NaAgCdGeSe4 (I-4)

NaAgCdGeSe4 was built from Na2CdGeSe4 (C2; itself a constructed crystal) by replacing 50% of the Na by Ag in an ordered pattern.

How was it computed?
We optimised the atoms and lattice with plane-wave r2SCAN, keeping the symmetry. We then ran the hybrid HSE06 on the result. For comparison we relaxed it with PBEsol.

Computing times, on virtual CPUs of a shared AMD EPYC server
Method | k-points | One run
r2SCAN | 5×5×5 | 69 s on 1 CPU
PBEsol | 5×5×5 | 35 s on 1 CPU
r2SCAN+D3(BJ)-ATM | 5×5×5 | 78 s on 2 CPUs
HSE06 | 3×3×3 | 62 s on 1 CPU
DD-RSH-CAM | 3×3×3 | 1.7 min on 1 CPU
One run is the wall time to compute the 8-atom cell from scratch, at fixed geometry with those k-points, plus any analysis of its bands, orbitals and charges, which differs between methods. One run of DD-RSH-CAM leaves out the run for its permittivity.

Where are the atoms?
The crystal is tetragonal (I-4). Its primitive cell in POSCAR format:
NaAgCdGeSe4
1.0
4.5594 -5.281 -0.0112
4.5594 5.281 -0.0112
-4.5482 0 4.5706
Ag Na Ge Se Cd
1 1 1 4 1
Direct
0.0067 0.9933 0
0.7567 0.2433 0.5
0.2567 0.7433 0.5
0.5966 0.8362 0.5002
0.1638 0.4034 0.4998
0.3494 0.0829 0.9325
0.9171 0.6506 0.0675
0.5067 0.4933 0

Na has 4 Se at 2.90 Å; Cd has 4 Se at 2.66 Å; Ag has 4 Se at 2.66 Å.

What does the calculation predict?
Property | r2SCAN | HSE06 | PBEsol
Band gap (eV) | 1.30 | 1.82 | 0.74
Formation energy (eV/atom) | −0.621 | n/a | −0.474
Volume per atom (Å³) | 27.45 | n/a | 26.83
Bulk modulus (GPa) | n/a | n/a | 40
Harmonic-mean electron mass (m_e) | 0.156 | n/a | 0.108
Shear modulus (GPa) | n/a | n/a | 9

In r2SCAN the gap is direct; the valence edge is mainly Se p. The hybrid DD-RSH-CAM in a DFT program disagrees on the band gap, giving 2.29 eV.

What is known of its stability?
At 0 K, r2SCAN finds no imaginary vibration at the zone centre, though PBEsol finds a vibration that is very soft or unstable.